Relaxed surfaces of Cu2V6O15 (C2/m)

Miller indices refer to the conventional cell with roughly a = 15.2 Å, b = 3.6 Å, c = 10.1 Å, beta = 106.3°. A slab's termination, or an adsorbate's site, needn't be the most stable one. Unless it was free, the lattice is the bulk crystal's, which may come from another functional.

A (201) slab (6 Cu, 45 O and 18 V atoms, net moment 6 μB), relaxed in r2SCAN with the first 27 atoms held:
69
Lattice="3.6253 0 0 -1.8127 14.11 0 0 0 29.7245" pbc="T T F"
Cu 0 11.529 11.858
O 1.813 12.811 12.087
O 1.813 6.828 12.459
Cu 0 8.11 12.687
O 1.813 3.076 13.137
O 0 4.789 13.058
V 1.813 5.298 13.097
O 0 0.969 13.533
O 0 10.638 13.488
V 0 2.867 13.601
O 0 8.025 14.513
O 0 13.298 14.54
V 1.813 13.795 14.774
O 1.813 5.529 14.862
V 0 11.373 14.95
O 0 3.033 15.212
O 1.813 11.87 15.185
V 0 8.191 16.124
O 0 0.42 16.236
O 0 10.089 16.191
V 1.813 5.76 16.628
O 1.813 7.982 16.588
O 0 6.269 16.666
Cu 0 2.948 17.037
O 1.813 4.23 17.266
O 0 12.357 17.638
Cu 1.813 13.639 17.866
O 0 1.047 7.142
Cu 1.813 1.733 7.588
O 0 13.238 7.697
O 1.813 11.693 7.919
V 1.813 13.691 8.049
O 1.813 5.084 8.318
O 0 9.611 8.393
V 0 11.366 8.453
O 1.813 2.543 9.286
O 1.813 7.776 9.278
V 0 8.27 9.593
O 0 0.004 9.655
V 1.813 5.845 9.69
O 0 6.345 9.955
O 0 11.692 10.037
V 1.813 2.698 10.897
O 1.813 4.577 10.992
O 0 9.01 11.061
O 0 2.492 11.381
O 1.813 0.766 11.456
V 0 0.271 11.584
V 0 10.787 18.14
O 0 8.566 18.343
O 1.813 10.293 18.268
O 0 2.048 18.664
O 1.813 6.481 18.732
V 1.813 8.36 18.828
O 1.813 13.476 19.688
O 0 4.713 19.769
V 1.813 5.214 20.035
V 0 2.788 20.131
O 0 11.054 20.069
O 1.813 3.283 20.447
O 1.813 8.515 20.439
O 0 1.447 21.332
V 1.813 13.802 21.272
O 1.813 5.974 21.407
V 0 11.478 21.675
O 0 13.476 21.805
O 1.813 11.93 22.028
Cu 1.813 9.325 22.136
O 0 10.011 22.583

A (10-1) slab (6 Cu, 45 O and 18 V atoms, net moment 6 μB), relaxed in r2SCAN with the first 37 atoms held:
69
Lattice="3.6253 0 0 0 15.7331 0 0 0 30.5063" pbc="T T F"
O 1.813 3.211 11.658
O 0 11.646 11.829
O 1.813 13.703 11.925
V 1.813 7.968 12.226
O 1.813 9.748 12.276
V 1.813 11.528 12.325
O 1.813 5.794 12.626
O 0 7.85 12.722
O 1.813 0.552 12.893
V 1.813 14.726 13.388
O 0 14.416 13.842
O 1.813 11.917 13.937
Cu 1.813 2.022 14.029
O 1.813 3.811 14.401
O 1.813 7.658 14.427
V 1.813 5.428 14.49
V 0 8.083 14.706
O 0 5.853 14.769
O 0 9.7 14.795
Cu 0 11.49 15.167
O 0 1.594 15.259
O 1.813 14.828 15.354
V 0 14.519 15.807
O 0 12.959 16.303
O 1.813 5.661 16.474
O 0 7.718 16.569
V 0 1.983 16.87
O 0 3.763 16.92
V 0 5.543 16.97
O 0 15.542 17.271
O 1.813 1.865 17.367
O 0 10.301 17.537
V 0 8.741 18.033
O 1.813 8.431 18.487
O 0 5.932 18.582
Cu 0 11.77 18.673
O 0 1.673 19.071
O 0 4.119 7.573
O 0 6.744 7.994
V 0 5.223 8.702
Cu 0 8.338 8.816
O 0 10.077 9.22
O 1.813 5.029 9.302
O 0 13.555 9.57
V 0 11.555 9.935
O 1.813 11.937 10.088
V 1.813 14.014 10.11
O 1.813 15.665 10.113
O 1.813 7.65 10.65
O 0 5.039 10.794
Cu 1.813 1.542 10.92
V 1.813 4.792 11.15
O 0 13.585 19.032
V 1.813 2.034 19.232
V 0 15.197 19.244
O 1.813 0.035 19.716
O 1.813 3.566 19.812
Cu 1.813 5.412 19.849
O 1.813 11.352 19.789
O 0 8.722 19.967
V 1.813 8.44 20.481
O 1.813 6.889 20.993
O 0 15.203 21.193
V 1.813 11.403 21.44
V 1.813 14.9 21.719
O 1.813 9.498 21.802
O 0 11.354 21.77
O 1.813 13.202 21.939
O 1.813 15.596 23.122

A (401) slab (8 Cu, 60 O and 24 V atoms, net moment 8 μB), relaxed in r2SCAN with the first 34 atoms held:
92
Lattice="3.6253 0 0 -1.8127 23.2744 0 0 0 28.5999" pbc="T T F"
O 1.813 3.479 11.644
O 1.813 7.288 11.818
O 0 9.43 11.901
O 0 1.049 12.527
O 1.813 16.525 12.516
O 0 19.036 12.73
O 1.813 13.75 12.933
O 1.813 21.547 12.945
O 1.813 5.368 13.559
O 0 7.51 13.642
O 0 11.32 13.816
O 1.813 9.198 13.947
V 1.813 7.204 14.047
V 0 1.44 14.116
O 0 3.408 14.145
V 0 9.686 14.097
Cu 1.813 12.519 14.324
Cu 1.813 16.036 14.276
O 1.813 1.872 14.455
V 1.813 3.84 14.484
V 0 18.869 14.503
V 1.813 21.351 14.552
O 1.813 19.356 14.653
O 0 17.235 14.784
O 0 21.044 14.958
O 1.813 23.186 15.04
O 1.813 7.007 15.655
O 1.813 14.805 15.667
O 0 9.518 15.87
O 1.813 4.231 16.072
O 1.813 12.029 16.084
O 0 19.125 16.699
O 1.813 21.266 16.782
O 0 1.801 16.956
O 0 1.037 7.277
O 1.813 3.2 7.327
O 1.813 6.758 7.345
O 0 4.762 7.485
O 0 22.228 7.525
V 0 2.794 7.791
V 1.813 5.13 7.91
V 1.813 22.702 7.888
Cu 0 7.338 7.956
O 0 2.673 9.402
O 0 10.525 9.413
O 1.813 22.807 9.52
O 1.813 5.228 9.569
O 0 7.823 9.771
O 1.813 14.928 10.443
O 0 17.056 10.452
O 0 20.633 10.573
O 1.813 18.636 10.652
V 0 10.964 10.917
O 0 12.95 10.928
V 1.813 16.623 10.903
V 0 19.036 11.023
Cu 1.813 21.754 11.072
Cu 0 2.3 11.18
O 1.813 11.397 11.284
V 1.813 13.353 11.34
V 0 7.622 11.38
V 1.813 5.122 11.504
O 0 5.618 11.487
V 0 0.158 17.096
O 0 22.937 17.113
V 0 20.932 17.219
V 1.813 15.201 17.26
O 1.813 17.157 17.316
Cu 1.813 2.98 17.419
Cu 1.813 6.801 17.528
V 0 9.519 17.577
V 1.813 11.932 17.697
O 0 15.604 17.672
V 0 17.591 17.683
O 1.813 9.918 17.948
O 0 7.922 18.027
O 0 11.499 18.148
O 1.813 13.627 18.156
O 0 20.731 18.828
O 0 0.053 19.031
O 1.813 5.747 19.08
O 1.813 2.607 19.198
O 0 18.03 19.187
Cu 0 21.216 20.644
V 0 0.15 20.69
V 1.813 5.852 20.712
V 1.813 2.486 20.809
O 1.813 0.518 21.115
O 0 6.327 21.075
O 0 2.08 21.273
O 1.813 4.243 21.323
O 1.813 21.797 21.255
